Relaxed structures: R-3m Sb(0001) on P21/c LaTaO4(001)

8 cells of Sb(0001) on 3 of LaTaO4(001), with [10-10] along [100]; the film is strained by +1.6% and −3.7% in the plane and +1.3% along its normal. The learned potential PET-MAD placed the film on the substrate, for up to three pairs of terminations. DFT then relaxed up to 6 Å on each side of the interface, with the rest of the substrate held and the rest of the film rigid, and the same atoms of each slab alone.

The interface (La30O120Sb64Ta30), relaxed in r2SCAN+rVV10:
244
Lattice="0 7.6174 0 -16.6835 0 0 0 0 48" pbc="T T F"
O -12.01 6.213 7.07
O -6.449 6.213 7.07
O -0.887 6.213 7.07
La -15.457 5.047 7.448
La -9.896 5.047 7.448
La -4.335 5.047 7.448
O -14.027 2.759 7.63
O -8.465 2.759 7.63
O -2.904 2.759 7.63
O -16.526 3.07 7.929
O -10.964 3.07 7.929
O -5.403 3.07 7.929
O -14.431 7.516 8.007
O -8.87 7.516 8.007
O -3.309 7.516 8.007
Ta -15.288 1.602 8.363
Ta -9.726 1.602 8.363
Ta -4.165 1.602 8.363
Ta -12.564 6.748 8.746
Ta -7.003 6.748 8.746
Ta -1.442 6.748 8.746
O -11.548 0.768 8.871
O -5.987 0.768 8.871
O -0.425 0.768 8.871
O -13.871 5.225 9.136
O -8.31 5.225 9.136
O -2.748 5.225 9.136
O -11.168 5.518 9.391
O -5.607 5.518 9.391
O -0.045 5.518 9.391
La -12.595 3.267 9.621
La -7.034 3.267 9.621
La -1.473 3.267 9.621
O -14.694 1.871 10.101
O -9.133 1.871 10.101
O -3.572 1.871 10.101
O -12.945 7.113 10.886
O -7.384 7.113 10.886
O -1.823 7.113 10.886
La -15.14 5.932 11.188
La -9.579 5.932 11.188
La -4.018 5.932 11.188
O -16.632 3.439 11.475
O -11.07 3.439 11.475
O -5.509 3.439 11.475
O -14.007 3.899 11.739
O -8.445 3.899 11.739
O -2.884 3.899 11.739
O -16.176 0.638 12.069
O -10.614 0.638 12.069
O -5.053 0.638 12.069
Ta -15.203 2.319 12.054
Ta -9.642 2.319 12.054
Ta -4.081 2.319 12.054
O -13.432 1.579 12.677
O -7.871 1.579 12.677
O -2.31 1.579 12.677
Ta -12.424 7.521 12.748
Ta -6.863 7.521 12.748
Ta -1.301 7.521 12.748
O -11.214 5.933 12.991
O -5.653 5.933 12.991
O -0.092 5.933 12.991
O -13.847 6.33 13.231
O -8.286 6.33 13.231
O -2.725 6.33 13.231
La -12.394 3.959 13.542
La -6.833 3.959 13.542
La -1.271 3.959 13.542
O -15.762 2.684 13.88
O -10.201 2.684 13.88
O -4.64 2.684 13.88
O -12.043 0.298 14.674
O -6.482 0.298 14.674
O -0.921 0.298 14.674
La -15.412 6.64 15.011
La -9.851 6.64 15.011
La -4.29 6.64 15.011
O -13.958 4.269 15.323
O -8.397 4.269 15.323
O -2.836 4.269 15.323
O -16.592 4.666 15.562
O -11.03 4.666 15.562
O -5.469 4.666 15.562
Ta -15.382 3.078 15.806
Ta -9.821 3.078 15.806
Ta -4.26 3.078 15.806
O -14.374 1.403 15.876
O -8.813 1.403 15.876
O -3.252 1.403 15.876
O -11.593 2.352 16.5
O -6.032 2.352 16.5
O -0.471 2.352 16.5
Ta -12.601 0.676 16.57
Ta -7.04 0.676 16.57
Ta -1.479 0.676 16.57
O -13.811 6.706 16.814
O -8.25 6.706 16.814
O -2.689 6.706 16.814
O -11.178 7.103 17.053
O -5.617 7.103 17.053
O -0.056 7.103 17.053
La -12.632 4.732 17.365
La -7.07 4.732 17.365
La -1.509 4.732 17.365
O -14.824 3.456 17.702
O -9.263 3.456 17.702
O -3.701 3.456 17.702
O -12.982 1.071 18.496
O -7.421 1.071 18.496
O -1.86 1.071 18.496
La -15.174 7.413 18.833
La -9.613 7.413 18.833
La -4.052 7.413 18.833
O -16.628 5.042 19.145
O -11.067 5.042 19.145
O -5.506 5.042 19.145
O -13.995 5.439 19.384
O -8.434 5.439 19.384
O -2.873 5.439 19.384
Ta -15.204 3.851 19.628
Ta -9.643 3.851 19.628
Ta -4.082 3.851 19.628
O -16.212 2.175 19.698
O -10.651 2.175 19.698
O -5.09 2.175 19.698
Ta -12.424 1.43 20.324
Ta -6.862 1.43 20.326
Ta -1.304 1.433 20.328
O -13.39 3.123 20.304
O -7.828 3.12 20.304
O -2.27 3.125 20.302
O -11.232 7.472 20.633
O -5.667 7.474 20.633
O -0.112 7.476 20.639
O -13.861 0.322 20.902
O -8.294 0.308 20.902
O -2.74 0.322 20.902
La -12.361 5.441 21.188
La -1.248 5.445 21.189
La -6.809 5.453 21.193
O -15.743 4.237 21.5
O -10.171 4.238 21.497
O -4.619 4.245 21.499
O -11.916 1.874 22.282
O -6.373 1.861 22.292
O -0.824 1.885 22.294
La -15.394 0.503 22.752
La -9.811 0.497 22.756
La -4.257 0.51 22.762
O -13.983 5.863 22.943
O -8.405 5.85 22.978
O -2.862 5.875 22.953
O -16.655 6.15 23.229
O -11.067 6.152 23.222
O -5.529 6.183 23.227
O -14.324 2.987 23.489
O -8.775 2.964 23.488
O -3.203 3 23.502
Ta -15.346 4.626 23.599
Ta -9.78 4.613 23.611
Ta -4.237 4.631 23.591
Ta -12.512 2.155 24.015
Ta -6.955 2.162 24.029
Ta -1.393 2.169 24.042
O -11.645 3.871 24.327
O -6.084 3.887 24.278
O -13.752 0.692 24.437
O -0.507 3.87 24.362
O -8.178 0.677 24.455
O -2.639 0.706 24.49
O -0.113 1.012 24.742
O -11.239 1.013 24.761
O -5.67 1.04 24.774
La -12.672 6.334 24.899
La -7.11 6.318 24.942
La -1.569 6.337 24.917
O -14.761 5.137 25.293
O -9.21 5.091 25.315
O -3.696 5.157 25.297
Sb -6.857 3.477 27.698
Sb -2.594 3.462 27.702
Sb -4.689 7.314 27.68
Sb -15.178 3.485 27.774
Sb -11.021 3.521 27.764
Sb -8.99 7.366 27.804
Sb -0.508 7.331 28.018
Sb -13.11 7.356 28.09
Sb -4.739 2.214 29.204
Sb -6.818 6.041 29.229
Sb -8.916 2.26 29.31
Sb -2.694 5.963 29.309
Sb -13.08 2.318 29.425
Sb -0.575 2.266 29.413
Sb -10.959 5.988 29.407
Sb -15.168 5.917 29.463
Sb -6.823 0.849 31.689
Sb -2.655 0.848 31.691
Sb -15.167 0.85 31.702
Sb -10.996 0.853 31.699
Sb -13.074 4.664 31.712
Sb -8.899 4.662 31.698
Sb -4.745 4.657 31.69
Sb -0.579 4.657 31.704
Sb -15.166 3.364 33.222
Sb -10.995 3.364 33.222
Sb -6.824 3.364 33.222
Sb -2.654 3.364 33.222
Sb -13.081 7.172 33.222
Sb -8.91 7.172 33.222
Sb -4.739 7.172 33.222
Sb -0.568 7.172 33.222
Sb -13.081 2.119 35.514
Sb -8.91 2.119 35.514
Sb -4.739 2.119 35.514
Sb -0.569 2.119 35.514
Sb -15.166 5.927 35.514
Sb -10.996 5.927 35.514
Sb -6.825 5.927 35.514
Sb -2.654 5.927 35.514
Sb -15.166 0.811 37.028
Sb -10.995 0.811 37.028
Sb -6.824 0.811 37.028
Sb -2.653 0.811 37.028
Sb -13.08 4.62 37.028
Sb -8.909 4.62 37.028
Sb -4.739 4.62 37.028
Sb -0.568 4.62 37.028
Sb -15.168 3.271 39.385
Sb -10.997 3.271 39.385
Sb -6.826 3.271 39.385
Sb -2.655 3.271 39.385
Sb -13.083 7.08 39.385
Sb -8.912 7.08 39.385
Sb -4.741 7.08 39.385
Sb -0.57 7.08 39.385
Sb -13.083 1.962 40.908
Sb -8.912 1.962 40.908
Sb -4.741 1.962 40.908
Sb -0.57 1.962 40.908
Sb -15.168 5.771 40.908
Sb -10.998 5.771 40.908
Sb -6.827 5.771 40.908
Sb -2.656 5.771 40.908

The strained slab of R-3m Sb(0001) alone (Sb64), relaxed in r2SCAN+rVV10:
64
Lattice="0 7.6174 0 -16.6835 0 0 0 0 26.88" pbc="T T F"
Sb -15.163 3.5 6.893
Sb -10.994 3.501 6.893
Sb -6.821 3.5 6.893
Sb -2.649 3.499 6.893
Sb -13.078 7.308 6.893
Sb -8.905 7.309 6.894
Sb -4.735 7.309 6.893
Sb -0.566 7.309 6.893
Sb -13.078 2.212 8.426
Sb -8.908 2.214 8.425
Sb -4.735 2.214 8.425
Sb -0.564 2.213 8.426
Sb -15.164 6.022 8.426
Sb -10.991 6.023 8.425
Sb -6.819 6.022 8.426
Sb -2.651 6.02 8.426
Sb -15.165 0.845 10.772
Sb -10.994 0.845 10.772
Sb -6.823 0.845 10.771
Sb -2.652 0.845 10.772
Sb -13.079 4.653 10.771
Sb -8.908 4.653 10.772
Sb -4.737 4.653 10.772
Sb -0.567 4.653 10.772
Sb -15.165 3.359 12.296
Sb -10.994 3.359 12.296
Sb -6.823 3.359 12.296
Sb -2.652 3.359 12.296
Sb -13.079 7.168 12.296
Sb -8.908 7.168 12.296
Sb -4.737 7.168 12.296
Sb -0.566 7.168 12.296
Sb -13.079 2.114 14.589
Sb -8.909 2.114 14.589
Sb -4.738 2.114 14.589
Sb -0.567 2.114 14.589
Sb -15.165 5.923 14.589
Sb -10.994 5.923 14.589
Sb -6.823 5.923 14.589
Sb -2.652 5.923 14.589
Sb -15.164 0.807 16.102
Sb -10.993 0.807 16.102
Sb -6.822 0.807 16.102
Sb -2.651 0.807 16.102
Sb -13.079 4.615 16.102
Sb -8.908 4.615 16.102
Sb -4.737 4.615 16.102
Sb -0.566 4.615 16.102
Sb -15.166 3.266 18.46
Sb -10.996 3.266 18.46
Sb -6.825 3.266 18.46
Sb -2.654 3.266 18.46
Sb -13.081 7.075 18.46
Sb -8.91 7.075 18.46
Sb -4.739 7.075 18.46
Sb -0.569 7.075 18.46
Sb -13.081 1.957 19.983
Sb -8.911 1.957 19.983
Sb -4.74 1.957 19.983
Sb -0.569 1.957 19.983
Sb -15.167 5.766 19.983
Sb -10.996 5.766 19.983
Sb -6.825 5.766 19.983
Sb -2.654 5.766 19.983
